Relaxed surfaces of TeZn3O6 (R-3)

Miller indices refer to the conventional cell with roughly a = 8.7 Å, c = 10.4 Å. A slab's termination, or an adsorbate's site, needn't be the most stable one. Unless it was free, the lattice is the bulk crystal's, which may come from another functional.

A (11-20) slab (36 O, 6 Te and 18 Zn atoms), relaxed in r2SCAN:
60
Lattice="6.0745 0 0 0.017 8.5967 0 0 0 26.9808" pbc="T T F"
O 2.733 3.176 7.458
Zn 1.437 1.959 7.734
O 5.421 7.359 7.797
O 2.379 5.833 8.103
O 5.738 1.556 8.262
Zn 3.431 7.401 8.29
O 1.849 0.103 8.507
Zn 0.326 5.626 8.502
O 4.866 4.43 8.604
Te 3.029 4.239 9.002
Te 6.086 8.507 9.193
O 1.202 4.063 9.596
Zn 5.649 2.945 9.899
O 4.271 8.369 9.902
O 3.546 2.704 10.123
O 0.346 6.869 10.167
Zn 2.691 0.926 10.502
O 0.605 1.021 10.657
O 3.323 5.266 10.676
Zn 4.514 6.784 11.285
Zn 1.591 6 11.476
O 2.703 7.566 11.915
O 5.516 3.215 11.983
Zn 3.405 3.418 12.122
O 2.635 1.579 12.445
O 5.77 5.979 12.608
Zn 0.262 1.309 12.659
O 1.835 4.485 12.882
O 4.893 8.587 12.971
Te 3.037 0 13.49
Te 0.009 4.298 13.49
O 1.199 0.01 14.01
O 4.257 4.111 14.099
Zn 5.83 7.288 14.322
O 0.322 2.618 14.373
O 3.457 7.017 14.536
Zn 2.687 5.179 14.859
O 0.575 5.382 14.998
O 3.389 1.03 15.065
Zn 4.5 2.597 15.504
Zn 1.577 1.813 15.696
O 2.768 3.331 16.305
O 5.487 7.576 16.324
Zn 3.401 7.67 16.478
O 5.745 1.728 16.814
O 2.545 5.893 16.858
O 1.82 0.228 17.078
Zn 0.442 5.652 17.082
O 4.89 4.534 17.385
Te 0.006 0.09 17.788
Te 3.062 4.357 17.979
O 1.226 4.167 18.377
Zn 5.766 2.971 18.479
O 4.243 8.494 18.474
Zn 2.66 1.196 18.691
O 0.354 7.04 18.719
O 3.713 2.764 18.877
O 0.671 1.238 19.184
Zn 4.654 6.638 19.247
O 3.359 5.42 19.522

A (01-12) slab (36 O, 6 Te and 18 Zn atoms), relaxed in r2SCAN:
60
Lattice="6.0745 0 0 0 8.5847 0 0 0 26.2544" pbc="T T F"
O 3.575 3.14 7.261
O 0.114 7.309 7.304
Zn 4.528 6.481 7.503
O 5.496 1.374 7.631
O 2.778 5.816 7.632
Zn 5.642 3.245 7.808
Zn 3.471 1.334 8.127
O 1.195 3.713 8.718
Te 3.014 4.274 8.697
Te 0.012 8.529 8.734
O 1.841 0.475 8.801
O 4.904 4.819 8.831
O 4.202 8.081 8.847
O 3.366 2.704 9.824
Zn 2.615 7.33 9.792
O 0.54 7.137 10.039
Zn 0.339 5.12 10.142
O 2.572 5.299 10.286
O 5.896 1.012 10.387
Zn 1.53 2.067 10.528
Zn 4.543 2.175 11.397
O 0.334 3.467 11.408
O 3.357 7.452 11.619
Zn 5.91 7.792 11.822
O 2.67 1.499 12.022
Zn 3.402 5.49 12.13
O 5.498 5.805 12.108
O 4.27 3.646 12.92
O 4.915 0.551 12.979
Te 3.063 0 13.127
Te 0.026 4.292 13.127
O 1.855 4.939 13.335
O 1.211 8.034 13.275
O 0.628 2.78 14.147
Zn 2.724 3.095 14.125
O 3.455 7.085 14.232
Zn 0.216 0.792 14.432
O 2.769 1.133 14.635
O 5.792 5.117 14.846
Zn 1.583 6.41 14.858
Zn 4.596 6.517 15.727
O 0.23 7.573 15.867
O 3.554 3.286 15.968
Zn 5.787 3.465 16.113
O 5.586 1.448 16.215
O 2.76 5.881 16.431
Zn 3.511 1.255 16.462
O 1.924 0.504 17.407
O 1.221 3.766 17.423
Te 0.039 0.055 17.52
O 4.931 4.871 17.536
O 4.284 8.11 17.453
Te 3.111 4.311 17.557
Zn 2.655 7.25 18.127
Zn 0.483 5.339 18.446
O 3.348 2.768 18.622
O 0.63 7.21 18.623
Zn 1.598 2.104 18.752
O 6.012 1.276 18.95
O 2.55 5.445 18.994

A (14-50) slab (84 O, 14 Te and 42 Zn atoms), relaxed in r2SCAN with the first 60 atoms held:
140
Lattice="10.5361 0 0 3.512 13.1133 0 0 0 27.716" pbc="T T F"
O 11.744 10.394 11.86
Zn 1.228 0.927 11.997
O 6.308 10.381 11.984
O 9.328 11.897 11.969
O 4.228 11.998 12.043
Zn 5.796 3.012 12.108
Zn 9.308 4.472 12.124
O 5.816 5.054 12.126
O 11.252 4.94 12.177
Te 1.756 6.557 12.236
Te 7.024 6.557 12.236
O 8.232 8.059 12.345
O 2.796 8.174 12.294
Zn 4.74 8.641 12.347
O 9.82 1.116 12.428
Zn 8.252 10.101 12.363
O 4.72 1.217 12.502
O 7.74 2.733 12.487
Zn 12.82 12.186 12.474
O 2.304 2.719 12.611
O 8.232 5.711 13.483
O 2.796 5.697 13.607
O 5.816 7.213 13.592
Zn 11.764 9.357 13.619
O 2.304 0.371 13.749
O 11.252 7.314 13.665
Zn 5.796 11.442 13.731
Zn 9.308 12.902 13.747
O 7.74 0.256 13.799
Te 3.512 1.873 13.858
Te 8.78 1.873 13.858
O 9.82 3.49 13.917
O 4.72 3.376 13.967
Zn 1.228 3.958 13.969
Zn 4.74 5.418 13.985
Zn 9.308 7.503 14.097
O 9.82 9.546 14.051
O 4.72 9.646 14.124
O 7.74 11.163 14.109
O 12.84 11.149 14.234
O 4.72 1.027 15.105
O 9.82 1.014 15.229
O 2.304 2.53 15.214
Zn 8.252 4.674 15.242
O 7.74 2.631 15.288
Zn 2.284 6.759 15.353
Zn 5.796 8.219 15.369
O 7.74 8.686 15.422
O 12.84 8.801 15.371
Te 3.512 10.303 15.48
Te 8.78 10.303 15.48
O 9.82 11.92 15.539
Zn 1.228 0.735 15.608
O 4.72 11.806 15.59
Zn 11.764 12.388 15.592
Zn 5.796 2.819 15.719
O 6.308 4.862 15.673
O 11.744 4.963 15.747
O 4.228 6.479 15.732
O 9.328 6.466 15.856
O 6.123 2.278 7.429
O 1.045 2.038 7.648
Zn 7.88 2.152 7.733
Zn 2.303 3.485 7.725
O 4.029 3.96 7.661
O 9.104 3.693 7.907
O 9.198 1.207 8.784
O 3.967 1.381 8.907
Te 5.091 2.955 8.864
Zn 2.114 0.711 9.028
Te 10.424 2.778 9.012
O 11.607 4.259 9.108
O 6.139 4.595 9.158
O 6.289 10.397 9.166
O 4.304 12.229 9.21
Zn 12.968 12.339 9.237
O 11.831 10.666 9.297
Zn 8.011 10.862 9.253
Zn 8.005 4.642 9.375
O 9.383 12.144 9.351
O 6.219 2.002 10.24
O 1.048 1.923 10.285
O 9.223 3.337 10.439
O 4.159 3.575 10.447
O 9.308 9.72 10.419
Zn 4.79 5.613 10.451
Zn 4.752 0.432 10.592
Zn 12.743 9.18 10.579
O 4.085 9.692 10.604
Te 5.254 11.176 10.561
Te 10.541 11.257 10.609
O 6.38 12.776 10.647
Zn 8.106 1.642 10.816
Zn 2.233 3.858 10.842
O 8.361 5.977 10.826
O 11.342 7.544 10.84
Zn 9.485 7.74 10.822
O 11.716 12.79 10.813
O 2.876 5.808 10.891
O 5.858 7.342 10.964
O 4.678 9.518 16.752
O 7.66 11.052 16.825
Zn 9.455 2.105 16.9
O 9.356 4.07 16.903
Zn 11.588 9.12 16.894
O 9.73 9.316 16.876
O 12.711 10.883 16.89
Zn 8.303 13.002 16.874
Zn 2.272 3.315 17.124
O 4.156 4.084 17.069
Te 10.532 5.602 17.107
O 6.451 7.168 17.112
Zn 8.329 7.68 17.137
Te 5.282 5.684 17.155
O 2.866 0.171 17.269
O 8.337 0.41 17.277
O 11.764 7.14 17.297
Zn 5.746 11.247 17.265
O 5.976 1.824 17.431
O 0.805 1.745 17.476
Zn 13.068 12.218 18.341
O 11.69 4.716 18.365
O 9.241 6.194 18.419
Zn 8.104 4.521 18.479
O 6.232 4.631 18.506
Zn 2.525 5.998 18.463
O 4.247 6.463 18.55
O 4.397 12.265 18.558
O 9.465 12.601 18.608
Te 7.136 0.969 18.704
Zn 4.911 3.036 18.688
O 3.057 2.366 18.809
Te 1.933 0.792 18.852
O 8.363 2.539 18.932
O 8.456 0.054 19.809
Zn 4.721 0.262 19.991
Zn 9.68 1.595 19.983
O 5.98 1.709 20.068
O 6.508 12.9 20.055
O 0.901 1.468 20.287

A (12-32) slab (60 O, 10 Te and 30 Zn atoms), relaxed in r2SCAN with the first 44 atoms held:
100
Lattice="8.5967 0 0 0.012 10.5165 0 0 0 27.8486" pbc="T T F"
Te 0.024 0.01 11.445
Zn 6.024 2.72 11.425
Te 0.03 5.268 11.445
Zn 2.633 7.816 11.465
O 1.607 4.192 11.679
O 1.719 9.623 11.729
O 7.544 8.986 11.859
O 7.634 3.734 12.044
O 4.348 1.183 12.091
O 4.145 6.453 12.089
Zn 5.652 10.035 12.114
Zn 3.419 4.438 12.49
Zn 0.94 2.594 12.88
O 0.213 0.58 13.281
O 5.321 3.299 13.325
O 0.01 5.849 13.278
Zn 7.315 7.513 13.255
O 5.424 8.563 13.511
O 2.651 7.926 13.64
O 2.752 2.841 13.69
Te 4.328 1.764 13.924
Zn 6.931 4.312 13.944
Te 4.334 7.022 13.924
Zn 1.738 9.733 13.904
O 5.905 0.688 14.159
O 6.018 6.119 14.208
O 3.245 5.482 14.338
O 3.336 0.23 14.524
O 8.444 2.949 14.568
Zn 1.354 6.531 14.594
O 0.062 8.196 14.57
Zn 7.717 0.935 14.969
Zn 5.25 9.606 15.359
Zn 3.017 4.01 15.734
O 4.308 2.345 15.758
O 4.524 7.592 15.76
O 1.035 10.311 15.804
O 1.125 5.059 15.99
O 6.949 4.422 16.12
O 7.062 9.853 16.169
Zn 2.633 0.808 16.424
Te 0.036 3.519 16.404
Zn 6.036 6.229 16.384
Te 0.042 8.777 16.404
O 4.406 2.494 7.175
Zn 4 0.719 7.652
O 3.273 9.425 7.842
O 8.299 2.217 8.267
O 5.641 10.211 8.391
O 5.532 4.771 8.457
Zn 7.226 3.75 8.593
O 2.606 4.191 8.561
Zn 7.166 0.805 8.913
Te 4.304 3.332 8.866
Te 4.573 8.733 8.984
O 6.065 7.614 9.135
Zn 1.282 2.653 9.194
O 3.14 1.759 9.325
Zn 2.047 5.805 9.324
O 5.851 2.372 9.493
O 3.52 7.165 9.467
O 0.05 4.756 9.581
O 8.491 9.86 9.641
Zn 7.756 8.02 10.104
Zn 5.296 5.922 10.223
O 4.386 4.118 10.705
O 1.058 6.828 10.732
O 4.237 9.392 10.716
Zn 2.943 0.613 10.906
O 1.078 1.561 11.021
O 7.057 6.355 11.196
O 6.945 0.88 11.256
O 1.712 2.648 16.592
O 1.612 7.689 16.652
O 7.579 1.968 16.828
Zn 5.714 2.916 16.942
O 4.432 4.653 17.133
O 7.611 7.216 17.116
O 4.283 9.927 17.144
Zn 3.373 8.123 17.626
Zn 0.913 6.025 17.744
O 0.178 4.185 18.208
O 0.022 9.289 18.268
O 2.806 1.157 18.356
O 5.149 6.88 18.382
O 5.517 1.769 18.523
Zn 6.621 8.24 18.524
Zn 7.375 0.875 18.654
O 2.604 6.431 18.713
Zn 1.491 2.723 18.936
Te 4.096 5.312 18.865
Te 4.353 0.197 18.983
O 6.063 9.854 19.287
Zn 1.443 10.295 19.255
O 3.137 9.274 19.392
O 3.028 3.834 19.458
O 0.358 1.311 19.582
O 5.396 4.62 20.007
Zn 4.657 2.81 20.197
O 4.25 1.035 20.674
